Relaxed structures: Cu3FeSe4

Superlattices of Cu3FeSe4 and Cu3FeS4 were built with (001) interfaces. Each has n planes of Se and then n of S, and n was varied. Indices refer to the conventional cell of the ordered crystal (P-43m). Each stands free: its atoms and lattice relaxed, so the two kinds of layer share one in-plane lattice. The two pure crystals are given unstrained, in the same structure.

Cu3FeSe4 (P-43m), spin-polarized, relaxed in LDA:
{"group": "P-43m", "cell": {"a": 5.344}, "sites": [["Cu", "3c", 0, 0.5, 0.5], ["Fe", "1b", 0.5, 0.5, 0.5], ["Se", "4e", 0.2457, 0.2457, 0.2457]]}

Cu3FeSe4 (P-43m), spin-polarized, relaxed in HSE06:
{"group": "P-43m", "cell": {"a": 5.605}, "sites": [["Cu", "3c", 0, 0.5, 0.5], ["Fe", "1b", 0.5, 0.5, 0.5], ["Se", "4e", 0.2545, 0.2545, 0.2545]]}

Cu3FeSe4 (P-43m), spin-polarized, relaxed in HISS:
{"group": "P-43m", "cell": {"a": 5.589}, "sites": [["Cu", "3c", 0, 0.5, 0.5], ["Fe", "1b", 0.5, 0.5, 0.5], ["Se", "4e", 0.2546, 0.2546, 0.2546]]}

Cu3FeSe2S2 (Cmm2), 1 + 1 superlattice, spin-polarized, relaxed in LDA:
{"group": "Cmm2", "cell": {"a": 7.281, "b": 7.602, "c": 5.256}, "sites": [["Cu", "2b", 0, 0.5, 0.0046], ["Cu", "4c", 0.25, 0.25, 0.4901], ["Fe", "2b", 0, 0.5, 0.4991], ["S", "4e", 0, 0.2661, 0.2553], ["Se", "4d", 0.2348, 0, 0.7528]]}

Cu3FeSe2S2 (Cmm2), 1 + 1 superlattice, spin-polarized, relaxed in r2SCAN:
{"group": "Cmm2", "cell": {"a": 7.548, "b": 7.802, "c": 5.427}, "sites": [["Cu", "2b", 0, 0.5, 0.0068], ["Cu", "4c", 0.25, 0.25, 0.4875], ["Fe", "2b", 0, 0.5, 0.5003], ["S", "4e", 0, 0.2676, 0.2599], ["Se", "4d", 0.242, 0, 0.7491]]}

Cu3FeSe2S2 (Cmm2), 1 + 1 superlattice, spin-polarized, relaxed in HSE06:
{"group": "Cmm2", "cell": {"a": 7.677, "b": 7.855, "c": 5.52}, "sites": [["Cu", "2b", 0, 0.5, 0.0072], ["Cu", "4c", 0.25, 0.25, 0.4861], ["Fe", "2b", 0, 0.5, 0.4998], ["S", "4e", 0, 0.268, 0.2629], ["Se", "4d", 0.2464, 0, 0.7475]]}

Cu3FeSe2S2 (Cmm2), 1 + 1 superlattice, spin-polarized, relaxed in HISS:
{"group": "Cmm2", "cell": {"a": 7.681, "b": 7.798, "c": 5.514}, "sites": [["Cu", "2b", 0, 0.5, 0.0082], ["Cu", "4c", 0.25, 0.25, 0.4844], ["Fe", "2b", 0, 0.5, 0.4993], ["S", "4e", 0, 0.2669, 0.2638], ["Se", "4d", 0.2481, 0, 0.7481]]}

Cu3FeSe2S2 (P-42m), 2 + 2 superlattice, spin-polarized, relaxed in LDA:
{"group": "P-42m", "cell": {"a": 5.25, "c": 10.548}, "sites": [["Cu", "2e", 0, 0.5, 0], ["Cu", "2f", 0, 0.5, 0.5], ["Cu", "2h", 0.5, 0.5, 0.2431], ["Fe", "1b", 0.5, 0.5, 0.5], ["Fe", "1d", 0.5, 0.5, 0], ["S", "4n", 0.2581, 0.2581, 0.8815], ["Se", "4n", 0.2426, 0.2426, 0.3689]]}

Cu3FeSe2S2 (P-42m), 2 + 2 superlattice, spin-polarized, relaxed in r2SCAN:
{"group": "P-42m", "cell": {"a": 5.416, "c": 10.883}, "sites": [["Cu", "2e", 0, 0.5, 0], ["Cu", "2f", 0, 0.5, 0.5], ["Cu", "2h", 0.5, 0.5, 0.2419], ["Fe", "1b", 0.5, 0.5, 0.5], ["Fe", "1d", 0.5, 0.5, 0], ["S", "4n", 0.2609, 0.2609, 0.8836], ["Se", "4n", 0.2482, 0.2482, 0.371]]}

Cu3FeSe2S2 (P-42m), 2 + 2 superlattice, spin-polarized, relaxed in HSE06:
{"group": "P-42m", "cell": {"a": 5.492, "c": 11.069}, "sites": [["Cu", "2e", 0, 0.5, 0], ["Cu", "2f", 0, 0.5, 0.5], ["Cu", "2h", 0.5, 0.5, 0.2409], ["Fe", "1b", 0.5, 0.5, 0.5], ["Fe", "1d", 0.5, 0.5, 0], ["S", "4n", 0.2629, 0.2629, 0.8855], ["Se", "4n", 0.2528, 0.2528, 0.3724]]}

Cu3FeS4 (P-43m), spin-polarized, relaxed in LDA:
{"group": "P-43m", "cell": {"a": 5.174}, "sites": [["Cu", "3c", 0, 0.5, 0.5], ["Fe", "1b", 0.5, 0.5, 0.5], ["S", "4e", 0.2556, 0.2556, 0.2556]]}

Cu3FeS4 (P-43m), spin-polarized, relaxed in r2SCAN:
{"group": "P-43m", "cell": {"a": 5.328}, "sites": [["Cu", "3c", 0, 0.5, 0.5], ["Fe", "1b", 0.5, 0.5, 0.5], ["S", "4e", 0.2589, 0.2589, 0.2589]]}

Cu3FeS4 (P-43m), spin-polarized, relaxed in HSE06:
{"group": "P-43m", "cell": {"a": 5.407}, "sites": [["Cu", "3c", 0, 0.5, 0.5], ["Fe", "1b", 0.5, 0.5, 0.5], ["S", "4e", 0.2615, 0.2615, 0.2615]]}

Cu3FeS4 (P-43m), spin-polarized, relaxed in HISS:
{"group": "P-43m", "cell": {"a": 5.392}, "sites": [["Cu", "3c", 0, 0.5, 0.5], ["Fe", "1b", 0.5, 0.5, 0.5], ["S", "4e", 0.2617, 0.2617, 0.2617]]}
